Relaxed structures from a DFT study of S substituting for Ni at the coincidence interface of NiAl(110) with O-terminated α-quartz SiO2(0001)

They can include metastable forms and reference structures, such as a clean host or a free molecule. Learned potentials proposed many of the starting structures, and made any amorphous part.

A periodic cell (Al92Ni91O96SSi40), relaxed in r2SCAN with the first 54 atoms held:
320
Lattice="8.5906 0 0 0 20.2483 0 -0.2055 -1.1179 22.9978" pbc="T T T"
Al 0.323 1.729 0.011
Al 5.979 9.548 0.025
Al 0.394 13.598 -0.001
Ni 4.376 11.595 0.145
Ni 4.623 15.631 0.084
Ni 7.573 15.771 0.084
Al 6.074 5.73 0.183
Ni 1.766 19.882 0.2
Ni 4.412 19.917 0.238
Ni 7.407 20.069 0.189
Ni 7.306 3.6 0.286
Ni 2.131 4.267 0.263
Ni 1.568 7.398 0.301
Ni 7.726 11.599 0.334
Ni 4.506 3.777 0.377
Ni 7.671 7.635 0.387
Ni 3.167 9.546 0.438
Ni 1.755 11.624 0.533
O 2.204 10.683 20.132
Si 1.721 12.199 20.113
Si 6.151 -0.818 20.418
Si 1.805 7.101 20.401
Si 5.924 9.851 20.381
Si 6.051 14.707 20.443
Si 1.688 17.089 20.406
Si 5.831 4.633 20.533
Si 1.35 2.234 20.606
O 5.475 0.411 21.19
O 1.165 8.38 21.202
O 6.087 8.532 21.294
O 2.344 15.921 21.348
O 1.01 3.581 21.419
O 5.422 11.062 21.354
O 6.557 13.489 21.383
O 5.229 15.69 21.448
O 6.41 18.176 21.432
O 2.326 6.003 21.451
Al 2.36 9.73 21.535
O 0.728 17.831 21.503
O 6.87 3.853 21.569
O 1.46 12.817 21.64
O 1.416 0.973 21.668
O 4.889 5.296 21.715
Al -0.101 4.444 22.546
Al 3.287 5 22.596
Al 5.874 12.322 22.563
Al 5.809 16.915 22.613
Al 5.644 0.659 22.918
Al 0.334 8.46 22.94
Al 3.006 16.685 22.894
Al 0.069 16.781 22.876
Al 2.833 0.674 22.972
Al 2.891 12.56 22.989
Ni 1.487 14.754 22.977
Ni 4.694 13.732 1.837
Ni 4.66 17.789 1.834
Ni 7.372 17.811 1.765
Ni 7.426 13.736 1.933
Al 3.174 15.742 1.944
Ni 1.737 17.766 1.901
Ni 7.422 1.644 2.01
Al 0.362 3.653 2.036
Ni 7.481 9.66 2.047
Al 0.328 15.73 1.97
Al 6.057 15.756 1.979
Al 0.268 19.819 2.044
Ni 1.72 1.555 2.063
Ni 4.568 1.606 2.078
Ni 4.495 5.671 2.062
Ni 7.558 5.652 2.062
Al 6.01 7.648 2.085
Al 3.2 7.734 2.051
Al 6.048 11.712 2.074
Ni 1.757 13.703 2.107
Al 3.125 19.812 2.121
Al 6.002 19.86 2.06
Al 6.003 3.659 2.202
Ni 1.767 5.701 2.183
Ni 4.724 9.709 2.184
Al 3.115 3.59 2.251
Al 0.37 7.697 2.267
Ni 1.689 9.72 2.304
Al 0.282 11.719 2.323
Al 3.269 11.689 2.253
Al 0.268 17.766 3.907
Al 3.187 17.766 3.936
Ni 1.751 15.745 3.958
Ni 7.456 15.749 4
Ni 4.622 15.762 3.986
Al 6.034 17.784 3.958
Al 0.28 1.59 4.092
Al 3.139 1.579 4.135
Al 6.036 1.59 4.111
Ni 7.493 3.615 4.115
Al 0.316 5.642 4.142
Al 6.035 5.635 4.105
Ni 4.605 7.647 4.072
Ni 7.441 7.66 4.114
Al 0.296 13.746 4.137
Al 3.214 13.743 4.1
Al 6.039 13.746 4.071
Ni 1.686 19.807 4.069
Ni 4.598 19.801 4.063
Ni 7.457 19.802 4.066
Ni 1.682 3.611 4.181
Ni 4.593 3.605 4.168
Al 3.166 5.637 4.164
Ni 1.806 7.676 4.161
Al 0.292 9.699 4.207
Al 3.216 9.694 4.192
Al 6.063 9.69 4.155
Ni 1.779 11.715 4.242
Ni 4.662 11.718 4.227
Ni 7.424 11.749 4.231
Ni 1.715 17.798 5.868
Al 0.361 15.745 6.042
Al 3.129 15.751 6.041
Ni 4.565 17.8 5.993
Ni 7.492 17.769 5.961
Ni 4.606 1.605 6.139
Ni 7.487 5.642 6.138
Al 6.023 7.642 6.12
Al 6.033 15.758 6.054
Al 0.293 19.814 6.105
Al 3.134 19.822 6.074
Al 6.032 19.805 6.081
Ni 1.68 1.585 6.181
Ni 7.479 1.582 6.183
Al 0.3 3.623 6.214
Al 3.124 3.607 6.167
Al 6.067 3.599 6.176
Ni 4.61 5.599 6.152
Ni 1.717 5.655 6.182
Al 0.318 7.666 6.151
Al 3.199 7.655 6.152
Ni 1.755 9.699 6.205
Ni 4.623 9.684 6.216
Ni 7.467 9.677 6.158
Al 0.314 11.714 6.237
Al 3.205 11.715 6.235
Al 6.046 11.731 6.247
Ni 1.758 13.711 6.195
Ni 4.625 13.743 6.177
Ni 7.478 13.734 6.276
Al 0.365 17.783 7.941
Al 3.072 17.776 7.943
Ni 4.472 15.769 8.021
Ni 7.588 15.811 7.972
Al 6.029 17.752 7.969
Ni 4.545 19.779 8.048
Al 3.153 1.576 8.104
Ni 4.542 3.596 8.142
Al 3.161 5.628 8.148
Al 6.083 5.614 8.106
Ni 1.796 7.667 8.136
Ni 7.434 7.657 8.103
Al 6.064 9.679 8.143
Ni 7.468 19.804 8.125
Al 6.034 1.524 8.157
Al 0.285 1.579 8.24
Al 0.28 5.679 8.225
Ni 4.609 7.645 8.152
Al 0.299 9.651 8.182
Al 3.193 9.68 8.187
Ni 7.468 11.682 8.25
Al 3.228 13.708 8.208
Ni 1.724 19.838 8.206
Ni 1.724 3.621 8.305
Ni 7.544 3.6 8.267
Ni 1.769 11.736 8.283
Ni 4.65 11.704 8.304
Al 0.309 13.719 8.29
Al 6.021 13.801 8.315
Ni 1.743 15.656 8.359
Ni 4.532 17.755 9.755
Ni 7.504 17.861 9.78
Ni 6.048 15.856 9.867
Ni 4.556 1.586 10.002
Ni 1.762 5.653 10.029
Ni 4.673 5.69 9.964
Ni 1.733 9.629 10.037
Ni 4.693 9.621 10.018
Ni 7.42 9.628 10.047
Ni 1.695 17.834 9.951
Ni 1.839 1.584 10.055
Ni 7.373 1.641 10.145
Al 5.966 3.594 10.076
Ni 7.395 5.573 10.143
Ni 0.289 7.626 10.053
Al 6.107 7.652 10.222
Ni 1.892 13.605 10.164
Ni 5.921 19.732 10.168
Al 0.145 -0.376 10.344
Al 0.366 11.646 10.299
Al 0.201 15.874 10.296
Al 3.304 -0.5 10.435
Al 3.168 7.645 10.426
Al 3.227 11.54 10.397
Al 3.297 15.812 10.357
Al 3.245 3.671 10.497
Al 0.392 3.578 10.607
S 6.726 13.96 10.586
Al 5.983 11.708 10.662
O 3.167 14.486 11.62
Al 6.029 17.549 11.641
O 7.68 11.356 11.669
O 4.472 12.216 11.728
O 0.314 15.408 12.002
Al 5.538 0.882 12.095
Al 0.938 8.049 12.193
Al 1.37 18.376 12.184
O 0.33 -0.412 12.316
O 3.632 4.141 12.269
O 0.65 4.188 12.304
Al 5.265 5.392 12.286
O 7.072 5.587 12.296
O 2.763 7.936 12.294
O 7.112 1.446 12.641
O 2.923 19.203 12.553
Si 3.909 13.47 12.677
O 4.644 17.178 12.675
O 7.27 17.392 12.855
O 0.47 9.448 13.085
O 4.457 1.723 13.162
Si 8.353 5.186 13.176
O 4.991 6.847 13.164
Si 8.143 10.744 13.158
Si 8.242 16.194 13.209
Si 8.286 0.665 13.383
Si 4.04 18.424 13.437
Si 4.012 3.18 13.526
Si 3.818 7.818 13.548
O 5.079 14.248 13.505
O 0.621 6.608 13.692
O 2.89 12.746 13.737
O 1.002 17.256 13.693
O 5.25 19.518 13.728
O 0.797 1.705 13.935
O 5.296 4.187 13.95
O 6.767 10.389 13.905
O 0.354 11.965 13.869
O 4.392 9.261 14.006
O 7.554 15.175 14.274
O 7.801 4.585 14.594
O 7.663 -0.158 14.655
O 2.93 3.094 14.717
Si 1.717 12.183 14.722
Si 6.087 14.599 14.742
O 2.982 7.164 14.769
O 3.32 17.912 14.802
Si 5.703 9.665 14.864
Si 6.167 -0.573 15.095
Si 1.837 17.381 15.14
Si 1.731 2.102 15.185
Si 6.325 4.411 15.225
Si 1.449 6.933 15.158
O 2.021 10.769 15.472
O 6.279 13.216 15.55
O 6.304 8.339 15.587
O 1.725 15.899 15.685
O 2.22 0.697 15.817
O 0.941 8.307 15.842
O 5.466 15.711 15.752
O 1.478 13.287 15.876
O 6.141 18.276 15.858
O 5.471 0.58 15.973
O 5.858 5.728 16.015
O 5.305 10.749 15.98
O 6.225 3.107 16.139
O 1.391 5.65 16.116
O 1.176 18.476 16.105
O 0.975 2.974 16.323
Si 1.538 9.661 16.562
Si 5.741 12.151 16.642
Si 6.067 7.186 16.695
Si 1.564 14.655 16.705
Si 5.756 16.97 16.731
Si 1.716 -0.43 16.86
Si 5.676 1.83 16.964
Si 1.232 4.367 17.1
O 2.828 9.261 17.443
O 4.403 12.671 17.371
O 0.354 10.25 17.495
O 0.19 14.799 17.543
O 4.253 2.206 17.633
O 7.392 7.076 17.626
O 4.766 7.508 17.586
O 2.873 14.743 17.642
O 4.4 17.222 17.589
O 0.463 0.122 17.69
O 6.926 11.938 17.699
O 7.045 16.74 17.681
O 2.991 -0.793 17.764
O 2.574 4.225 18.029
O -0.121 4.64 17.953
O 6.757 1.433 18.072
Si 3.865 8.545 18.444
Si 3.845 13.734 18.441
Si 8.051 11.137 18.517
Si 8.135 15.909 18.53
Si 3.874 18.391 18.594
Si 3.6 3.175 18.747
Si 7.949 5.993 18.686
Si 8.041 0.76 18.762
O 0.8 16.762 19.089
O 4.818 9.603 19.2
O 0.373 12.282 19.232
O 5.111 14.417 19.158
O 5.215 19.059 19.155
O 0.649 6.567 19.433
O 0.185 1.96 19.542
O 4.848 3.884 19.506
O 3.051 7.684 19.554
O 7.332 10.214 19.633
O 2.934 13.09 19.581
O 6.738 5.655 19.697
O 7.592 -0.397 19.784
O 2.769 2.322 19.835
O 7.416 15.324 19.838
O 2.965 17.901 19.829

A periodic cell (Al92Ni91O96SSi40), relaxed in r2SCAN with the first 54 atoms held:
320
Lattice="8.5906 0 0 0 20.2483 0 -0.2055 -1.1179 22.9978" pbc="T T T"
Al 0.323 1.729 0.011
Al 5.979 9.548 0.025
Al 0.394 13.598 -0.001
Ni 4.376 11.595 0.145
Ni 4.623 15.631 0.084
Ni 7.573 15.771 0.084
Al 6.074 5.73 0.183
Ni 1.766 19.882 0.2
Ni 4.412 19.917 0.238
Ni 7.407 20.069 0.189
Ni 7.306 3.6 0.286
Ni 2.131 4.267 0.263
Ni 1.568 7.398 0.301
Ni 7.726 11.599 0.334
Ni 4.506 3.777 0.377
Ni 7.671 7.635 0.387
Ni 3.167 9.546 0.438
Ni 1.755 11.624 0.533
O 2.204 10.683 20.132
Si 1.721 12.199 20.113
Si 6.151 -0.818 20.418
Si 1.805 7.101 20.401
Si 5.924 9.851 20.381
Si 6.051 14.707 20.443
Si 1.688 17.089 20.406
Si 5.831 4.633 20.533
Si 1.35 2.234 20.606
O 5.475 0.411 21.19
O 1.165 8.38 21.202
O 6.087 8.532 21.294
O 2.344 15.921 21.348
O 1.01 3.581 21.419
O 5.422 11.062 21.354
O 6.557 13.489 21.383
O 5.229 15.69 21.448
O 6.41 18.176 21.432
O 2.326 6.003 21.451
Al 2.36 9.73 21.535
O 0.728 17.831 21.503
O 6.87 3.853 21.569
O 1.46 12.817 21.64
O 1.416 0.973 21.668
O 4.889 5.296 21.715
Al -0.101 4.444 22.546
Al 3.287 5 22.596
Al 5.874 12.322 22.563
Al 5.809 16.915 22.613
Al 5.644 0.659 22.918
Al 0.334 8.46 22.94
Al 3.006 16.685 22.894
Al 0.069 16.781 22.876
Al 2.833 0.674 22.972
Al 2.891 12.56 22.989
Ni 1.487 14.754 22.977
Ni 4.695 13.744 1.828
Ni 4.654 17.798 1.847
Ni 7.375 17.821 1.787
Ni 7.421 13.749 1.917
Ni 1.729 17.777 1.919
Ni 1.72 1.567 2.049
Ni 7.418 1.662 1.991
Al 0.362 3.669 2.02
Al 0.321 15.751 1.987
Al 3.173 15.759 1.956
Al 6.051 15.774 1.996
Al 0.266 19.827 2.044
Ni 4.56 1.617 2.057
Ni 4.493 5.682 2.067
Ni 7.553 5.664 2.066
Al 3.195 7.747 2.058
Al 6.004 7.663 2.082
Ni 7.479 9.677 2.057
Al 6.044 11.724 2.06
Ni 1.753 13.724 2.096
Al 3.118 19.818 2.117
Al 5.999 19.87 2.054
Al 3.113 3.608 2.241
Al 5.997 3.677 2.193
Ni 1.76 5.714 2.178
Ni 4.717 9.727 2.192
Al 3.264 11.709 2.247
Al 0.37 7.718 2.265
Ni 1.688 9.739 2.313
Al 0.282 11.739 2.316
Al 6.024 13.781 4.04
Ni 1.75 15.776 3.992
Ni 4.603 15.803 4.028
Ni 7.448 15.787 4.037
Al 0.267 17.79 3.97
Al 3.17 17.795 3.97
Al 6.029 17.814 3.981
Ni 4.587 19.834 4.042
Al 0.274 1.615 4.053
Al 3.135 1.607 4.109
Al 6.023 1.625 4.078
Ni 7.493 3.647 4.085
Al 0.312 5.674 4.139
Al 6.03 5.664 4.103
Ni 4.605 7.676 4.084
Ni 7.437 7.67 4.107
Al 0.293 13.785 4.118
Al 3.207 13.778 4.085
Ni 1.683 19.827 4.069
Ni 7.448 19.833 4.052
Ni 1.676 3.643 4.156
Ni 4.581 3.648 4.151
Al 3.155 5.677 4.158
Ni 1.79 7.712 4.169
Al 0.278 9.729 4.214
Al 3.209 9.723 4.197
Al 6.064 9.711 4.16
Ni 1.768 11.744 4.234
Ni 4.659 11.732 4.196
Ni 7.415 11.774 4.202
Ni 1.736 17.822 5.968
Ni 4.562 17.859 6.016
Al 6.016 19.869 6.046
Ni 1.666 1.624 6.114
Ni 7.471 1.633 6.101
Ni 4.589 1.681 6.094
Al 3.108 3.665 6.144
Al 6.06 3.66 6.144
Ni 4.599 5.656 6.146
Ni 7.486 5.689 6.144
Al 6.026 7.695 6.132
Ni 4.606 13.777 6.12
Ni 7.436 13.807 6.149
Al 0.331 15.796 6.096
Al 3.171 15.802 6.134
Al 5.994 15.816 6.082
Ni 7.445 17.798 6.053
Al 0.274 19.831 6.079
Al 3.129 19.866 6.072
Al 0.298 3.675 6.177
Ni 1.706 5.716 6.175
Al 0.3 7.725 6.158
Al 3.191 7.709 6.152
Ni 4.626 9.725 6.218
Ni 7.458 9.741 6.184
Ni 1.738 9.758 6.212
Al 0.289 11.775 6.233
Al 3.197 11.761 6.213
Al 6.045 11.763 6.22
Ni 1.771 13.774 6.157
Ni 4.56 -0.333 8.037
Al 0.329 17.817 8.018
Al 3.121 17.862 8.037
Al 5.917 17.934 8.019
Ni 1.668 -0.375 8.146
Al 0.275 1.632 8.143
Al 6.045 1.613 8.077
Al 3.106 1.652 8.057
Ni 4.532 3.665 8.106
Al 3.149 5.692 8.137
Al 6.073 5.683 8.101
Ni 1.781 7.736 8.126
Ni 7.431 7.728 8.133
Al 0.323 13.801 8.133
Al 5.968 13.769 8.143
Ni 7.435 15.848 8.103
Ni 7.453 19.843 8.083
Ni 7.541 3.683 8.21
Al 0.275 5.747 8.224
Ni 4.593 7.706 8.156
Al 0.285 9.74 8.201
Al 3.175 9.73 8.189
Al 6.058 9.74 8.175
Ni 1.779 11.781 8.249
Al 3.223 13.773 8.204
Ni 1.702 3.693 8.269
Ni 4.618 11.734 8.265
Ni 7.401 11.801 8.348
Ni 1.802 15.766 8.299
Ni 4.578 15.829 8.355
Ni 7.353 17.773 9.827
Ni 4.565 1.681 9.9
Ni 7.433 13.842 9.94
Ni 1.743 1.669 10.006
Ni 7.423 1.734 10.023
Al 5.975 3.664 10.036
Ni 1.766 5.694 10.022
Ni 4.656 5.747 9.957
Ni 4.653 9.694 10.026
S 6.182 15.729 9.993
Ni 4.423 17.85 10.006
Ni 1.667 17.91 10.014
Ni 5.965 -0.388 10.146
Al 3.206 -0.331 10.136
Ni 7.388 5.65 10.144
Ni 0.322 7.671 10.058
Ni 7.44 9.637 10.094
Ni 1.715 9.75 10.057
Ni 1.717 13.71 10.054
Al 6.064 7.71 10.227
Al 0.033 -0.365 10.343
Al 3.229 11.675 10.344
Al 0.285 11.781 10.32
Al 0.33 15.912 10.292
Al 3.126 7.717 10.419
Al 3.091 15.865 10.432
Al 3.233 3.717 10.47
Al 0.376 3.652 10.621
Al 6.013 11.76 10.571
O 4.532 12.424 11.615
O 7.617 11.328 11.698
O 3.138 14.646 11.749
Al 5.647 1.143 11.933
O 0.013 15.388 11.946
Al 6.16 18.226 11.855
O 3.64 4.141 12.247
Al 0.93 8.033 12.214
O 4.562 17.471 12.199
Al 1.326 18.456 12.244
O 0.189 -0.397 12.31
O 0.644 4.199 12.332
Al 5.265 5.392 12.28
O 7.071 5.607 12.304
O 2.756 7.968 12.297
Si 3.922 13.561 12.679
O 7.106 1.579 12.786
O 7.136 17.408 13.018
O 2.693 19.215 13.01
O 4.456 1.703 13.077
O 0.45 9.435 13.086
Si 8.342 5.198 13.194
O 4.969 6.838 13.161
Si 8.137 10.739 13.174
Si 8.133 16.195 13.23
Si 8.245 0.688 13.436
Si 3.952 18.337 13.422
Si 4.022 3.157 13.489
Si 3.817 7.832 13.544
O 5.106 14.312 13.511
O 0.945 17.158 13.648
O 0.623 6.617 13.702
O 2.945 12.737 13.716
O 0.399 11.964 13.82
O 5.245 19.291 13.793
O 5.306 4.164 13.924
O 0.835 1.638 13.974
O 4.421 9.269 13.987
O 6.801 10.407 13.996
O 7.554 15.149 14.328
O 7.789 4.609 14.615
O 7.624 -0.19 14.674
O 2.959 3.079 14.694
Si 1.754 12.169 14.691
O 3.432 17.402 14.657
O 2.979 7.198 14.775
Si 6.091 14.576 14.784
Si 5.71 9.645 14.889
Si 6.139 -0.631 15.134
Si 1.865 17.261 15.054
Si 1.766 2.099 15.196
Si 6.308 4.391 15.221
Si 1.451 6.945 15.169
O 2.038 10.752 15.446
O 6.239 13.16 15.539
O 6.294 8.295 15.579
O 1.559 15.875 15.746
O 5.489 15.671 15.815
O 5.415 0.564 15.932
O 2.298 0.755 15.897
O 0.931 8.313 15.852
O 1.493 13.256 15.856
O 1.356 18.512 15.914
O 5.814 5.693 16.023
O 5.289 10.694 16.032
O 6.152 18.276 15.996
O 6.214 3.079 16.122
O 1.408 5.662 16.128
O 0.983 2.994 16.296
Si 1.547 9.665 16.556
Si 6.052 7.151 16.695
Si 5.728 12.11 16.66
Si 1.542 14.601 16.724
Si 1.786 -0.458 16.822
Si 5.781 16.925 16.796
Si 5.687 1.79 16.942
Si 1.25 4.367 17.099
O 2.833 9.258 17.438
O 4.399 12.633 17.4
O 0.371 10.265 17.491
O 7.389 7.039 17.608
O 4.767 7.497 17.598
O 0.207 14.682 17.631
O 2.891 14.721 17.602
O 3.045 -0.86 17.725
O 0.507 -0.005 17.685
O 4.294 2.167 17.672
O 6.93 11.931 17.701
O 7.098 16.677 17.695
O 4.434 17.14 17.675
O 6.824 1.362 17.983
O 2.6 4.201 18.011
O -0.096 4.625 17.968
Si 3.867 8.543 18.445
Si 3.848 13.729 18.439
Si 8.055 11.132 18.52
Si 8.168 15.849 18.559
Si 3.894 18.353 18.614
Si 8.088 0.702 18.726
Si 7.957 5.979 18.685
Si 3.619 3.157 18.752
O 0.832 16.726 19.083
O 4.817 9.604 19.201
O 0.365 12.274 19.248
O 5.119 14.412 19.152
O 5.223 19.054 19.157
O 0.651 6.575 19.427
O 0.228 1.916 19.5
O 4.858 3.886 19.503
O 3.052 7.688 19.558
O 7.333 10.201 19.628
O 2.921 13.108 19.58
O 6.748 5.65 19.701
O 7.596 -0.405 19.784
O 2.782 2.333 19.856
O 7.43 15.326 19.881
O 2.96 17.921 19.851

A periodic cell (Al92Ni91O96SSi40), relaxed in r2SCAN with the first 54 atoms held:
320
Lattice="8.5906 0 0 0 20.2483 0 -0.2055 -1.1179 22.9978" pbc="T T T"
Al 0.323 1.729 0.011
Al 5.979 9.548 0.025
Al 0.394 13.598 -0.001
Ni 4.376 11.595 0.145
Ni 4.623 15.631 0.084
Ni 7.573 15.771 0.084
Al 6.074 5.73 0.183
Ni 1.766 19.882 0.2
Ni 4.412 19.917 0.238
Ni 7.407 20.069 0.189
Ni 7.306 3.6 0.286
Ni 2.131 4.267 0.263
Ni 1.568 7.398 0.301
Ni 7.726 11.599 0.334
Ni 4.506 3.777 0.377
Ni 7.671 7.635 0.387
Ni 3.167 9.546 0.438
Ni 1.755 11.624 0.533
O 2.204 10.683 20.132
Si 1.721 12.199 20.113
Si 6.151 -0.818 20.418
Si 1.805 7.101 20.401
Si 5.924 9.851 20.381
Si 6.051 14.707 20.443
Si 1.688 17.089 20.406
Si 5.831 4.633 20.533
Si 1.35 2.234 20.606
O 5.475 0.411 21.19
O 1.165 8.38 21.202
O 6.087 8.532 21.294
O 2.344 15.921 21.348
O 1.01 3.581 21.419
O 5.422 11.062 21.354
O 6.557 13.489 21.383
O 5.229 15.69 21.448
O 6.41 18.176 21.432
O 2.326 6.003 21.451
Al 2.36 9.73 21.535
O 0.728 17.831 21.503
O 6.87 3.853 21.569
O 1.46 12.817 21.64
O 1.416 0.973 21.668
O 4.889 5.296 21.715
Al -0.101 4.444 22.546
Al 3.287 5 22.596
Al 5.874 12.322 22.563
Al 5.809 16.915 22.613
Al 5.644 0.659 22.918
Al 0.334 8.46 22.94
Al 3.006 16.685 22.894
Al 0.069 16.781 22.876
Al 2.833 0.674 22.972
Al 2.891 12.56 22.989
Ni 1.487 14.754 22.977
Ni 4.694 13.734 1.829
Ni 4.659 17.793 1.837
Ni 7.373 17.817 1.771
Ni 7.421 13.741 1.915
Al 3.171 15.748 1.94
Ni 1.734 17.771 1.906
Ni 7.421 1.649 2.008
Al 0.36 3.654 2.038
Al 0.325 15.738 1.969
Al 6.056 15.764 1.977
Al 0.268 19.824 2.047
Ni 1.719 1.561 2.066
Ni 4.566 1.608 2.075
Ni 4.495 5.675 2.065
Ni 7.556 5.65 2.059
Al 3.195 7.737 2.051
Al 6.003 7.65 2.076
Ni 7.478 9.662 2.055
Al 6.045 11.713 2.064
Ni 1.754 13.708 2.098
Al 3.123 19.816 2.124
Al 6.001 19.865 2.061
Al 6.001 3.66 2.206
Ni 1.765 5.702 2.182
Ni 4.72 9.713 2.189
Al 3.263 11.69 2.249
Al 3.116 3.593 2.252
Al 0.37 7.698 2.262
Ni 1.684 9.724 2.31
Al 0.279 11.723 2.315
Al 0.265 17.772 3.921
Al 3.183 17.776 3.942
Al 6.025 13.753 4.045
Ni 1.75 15.752 3.955
Ni 4.614 15.776 3.977
Ni 7.45 15.755 4.005
Al 6.035 17.791 3.964
Al 0.276 1.598 4.096
Al 3.14 1.583 4.14
Al 6.033 1.599 4.115
Ni 7.489 3.63 4.126
Al 0.313 5.645 4.138
Al 6.026 5.639 4.106
Ni 7.433 7.644 4.089
Ni 4.605 7.663 4.067
Al 3.213 13.747 4.08
Al 0.289 13.756 4.108
Ni 1.683 19.811 4.078
Ni 4.598 19.807 4.063
Ni 7.454 19.815 4.063
Ni 1.683 3.615 4.181
Ni 4.588 3.614 4.174
Al 3.165 5.646 4.162
Ni 1.792 7.684 4.16
Al 0.266 9.702 4.211
Al 3.199 9.702 4.194
Al 6.076 9.692 4.156
Ni 1.756 11.719 4.238
Ni 4.662 11.716 4.204
Ni 7.418 11.753 4.213
Ni 1.719 17.797 5.887
Al 0.349 15.752 6.042
Al 3.136 15.758 6.034
Al 6.024 15.764 6.046
Ni 4.57 17.802 6.001
Ni 7.483 17.766 5.985
Ni 4.602 1.618 6.149
Ni 7.481 5.658 6.138
Al 0.301 7.683 6.14
Al 3.203 7.673 6.132
Al 6.023 7.652 6.115
Ni 1.755 13.718 6.143
Al 0.29 19.813 6.114
Al 3.134 19.828 6.083
Al 6.03 19.816 6.082
Ni 1.678 1.587 6.182
Ni 7.479 1.586 6.186
Al 0.299 3.629 6.216
Al 3.118 3.616 6.175
Al 6.064 3.605 6.182
Ni 4.601 5.612 6.163
Ni 1.718 5.671 6.167
Ni 1.681 9.725 6.204
Ni 4.657 9.687 6.168
Ni 7.467 9.706 6.216
Al 3.195 11.719 6.206
Al 6.046 11.742 6.236
Ni 4.608 13.742 6.156
Ni 7.452 13.754 6.171
Al 0.275 11.728 6.254
Ni 4.483 15.794 8.032
Ni 7.582 15.768 8.027
Al 0.355 17.778 7.957
Al 3.08 17.801 7.957
Al 6.026 17.767 7.97
Al 3.146 1.586 8.112
Al 3.141 5.649 8.148
Al 6.081 5.609 8.104
Ni 1.788 7.701 8.073
Ni 7.431 7.658 8.087
Al 3.157 9.691 8.067
Ni 4.546 19.79 8.06
Ni 7.464 19.795 8.134
Al 6.037 1.535 8.159
Al 0.282 1.58 8.245
Ni 4.531 3.612 8.155
Al 0.285 5.693 8.206
Ni 4.608 7.658 8.16
Al 6.052 9.69 8.183
Al 0.354 13.735 8.152
Al 3.206 13.72 8.186
Al 5.951 13.836 8.237
Ni 1.72 19.841 8.229
Ni 1.715 3.633 8.313
Ni 7.554 3.611 8.282
Al 0.208 9.674 8.326
Ni 1.755 11.719 8.263
Ni 4.638 11.695 8.255
Ni 1.779 15.709 8.285
Ni 7.355 11.777 8.378
Ni 6.075 15.843 9.845
Ni 4.541 17.753 9.768
Ni 7.475 17.831 9.794
Ni 4.457 9.654 9.947
Ni 7.502 13.821 9.933
Ni 4.562 1.582 10.003
Ni 1.735 5.639 10.041
Ni 4.655 5.7 9.956
Ni 0.378 7.654 10.009
Ni 1.83 9.715 10.001
Ni 1.684 17.81 9.955
Ni 1.832 1.585 10.063
Ni 7.364 1.639 10.148
Al 5.968 3.609 10.081
Ni 7.428 5.595 10.135
Al 6.166 7.631 10.128
Ni 1.792 13.662 10.097
Ni 5.919 19.725 10.176
Al 0.127 -0.387 10.344
Al 0.321 11.735 10.318
Al 3.27 11.697 10.323
Al 0.242 15.866 10.313
Al 3.298 -0.501 10.44
Al 3.108 7.626 10.446
Al 3.298 15.8 10.354
Al 3.24 3.669 10.498
Al 0.384 3.568 10.624
Al 6.094 11.522 10.688
S 5.838 9.289 11.563
O 4.612 12.343 11.605
O 7.709 11.482 11.729
O 3.189 14.53 11.659
Al 6.014 17.511 11.662
O 0.205 15.338 12.018
Al 5.538 0.877 12.102
Al 0.96 8.025 12.21
Al 1.37 18.368 12.176
O 0.321 -0.426 12.314
O 3.636 4.141 12.264
O 0.632 4.197 12.314
Al 5.252 5.415 12.285
O 7.061 5.61 12.293
O 2.786 7.976 12.33
O 2.921 19.212 12.533
O 7.11 1.442 12.647
Si 3.996 13.502 12.645
O 4.62 17.177 12.69
O 7.241 17.371 12.894
O 0.437 9.456 13.011
O 4.442 1.718 13.152
Si 8.336 5.204 13.179
Si 8.169 10.785 13.179
Si 8.226 16.18 13.237
O 4.949 6.794 13.255
Si 8.285 0.657 13.383
Si 4.032 18.44 13.434
Si 4.014 3.18 13.522
O 5.185 14.274 13.455
Si 3.831 7.839 13.601
O 0.613 6.626 13.695
O 3.026 12.709 13.714
O 1.005 17.238 13.675
O 5.25 19.526 13.723
O 0.471 11.974 13.839
O 0.801 1.694 13.93
O 5.301 4.168 13.953
O 4.417 9.256 14.135
O 6.861 10.484 14.078
O 7.594 15.186 14.358
O 7.791 4.605 14.599
O 7.662 -0.164 14.656
O 2.927 3.098 14.71
Si 1.821 12.187 14.701
O 2.954 7.199 14.804
Si 6.113 14.599 14.762
O 3.304 17.952 14.801
Si 5.758 9.679 14.937
Si 6.165 -0.574 15.095
Si 1.829 17.398 15.132
Si 1.73 2.107 15.18
Si 6.317 4.413 15.231
Si 1.425 6.96 15.176
O 2.073 10.779 15.482
O 6.372 8.332 15.61
O 6.257 13.205 15.557
O 1.742 15.926 15.697
O 2.222 0.71 15.824
O 0.912 8.343 15.84
O 1.57 13.316 15.832
O 5.453 15.707 15.752
O 6.132 18.274 15.857
O 5.472 0.583 15.97
O 5.848 5.723 16.031
O 6.235 3.108 16.147
O 1.36 5.674 16.133
O 5.323 10.724 16.079
O 1.152 18.496 16.082
O 0.969 2.987 16.308
Si 1.538 9.684 16.563
Si 6.079 7.183 16.705
Si 5.736 12.158 16.676
Si 1.588 14.666 16.695
Si 5.758 16.965 16.731
Si 1.711 -0.425 16.854
Si 5.679 1.831 16.965
Si 1.226 4.374 17.099
O 4.386 12.683 17.378
O 2.803 9.255 17.464
O 0.349 10.299 17.476
O 0.205 14.785 17.526
O 4.254 2.207 17.631
O 7.399 7.063 17.639
O 4.772 7.526 17.579
O 4.41 17.217 17.598
O 0.466 0.126 17.694
O 6.92 11.996 17.743
O 2.875 14.766 17.66
O 7.057 16.725 17.666
O 2.986 -0.809 17.75
O 2.575 4.227 18.017
O -0.121 4.624 17.97
O 6.754 1.427 18.076
Si 3.862 8.547 18.446
Si 3.839 13.747 18.45
Si 8.045 11.158 18.522
Si 8.145 15.892 18.519
Si 3.874 18.389 18.593
Si 3.599 3.179 18.742
Si 7.953 5.981 18.696
Si 8.04 0.759 18.764
O 0.803 16.75 19.089
O 4.81 9.606 19.209
O 0.37 12.293 19.246
O 5.108 14.423 19.162
O 5.21 19.064 19.156
O 0.653 6.56 19.436
O 0.18 1.959 19.548
O 4.846 3.889 19.504
O 3.057 7.677 19.558
O 7.329 10.213 19.624
O 2.931 13.096 19.588
O 6.74 5.657 19.707
O 7.593 -0.401 19.784
O 2.765 2.327 19.83
O 7.417 15.312 19.827
O 2.962 17.904 19.829
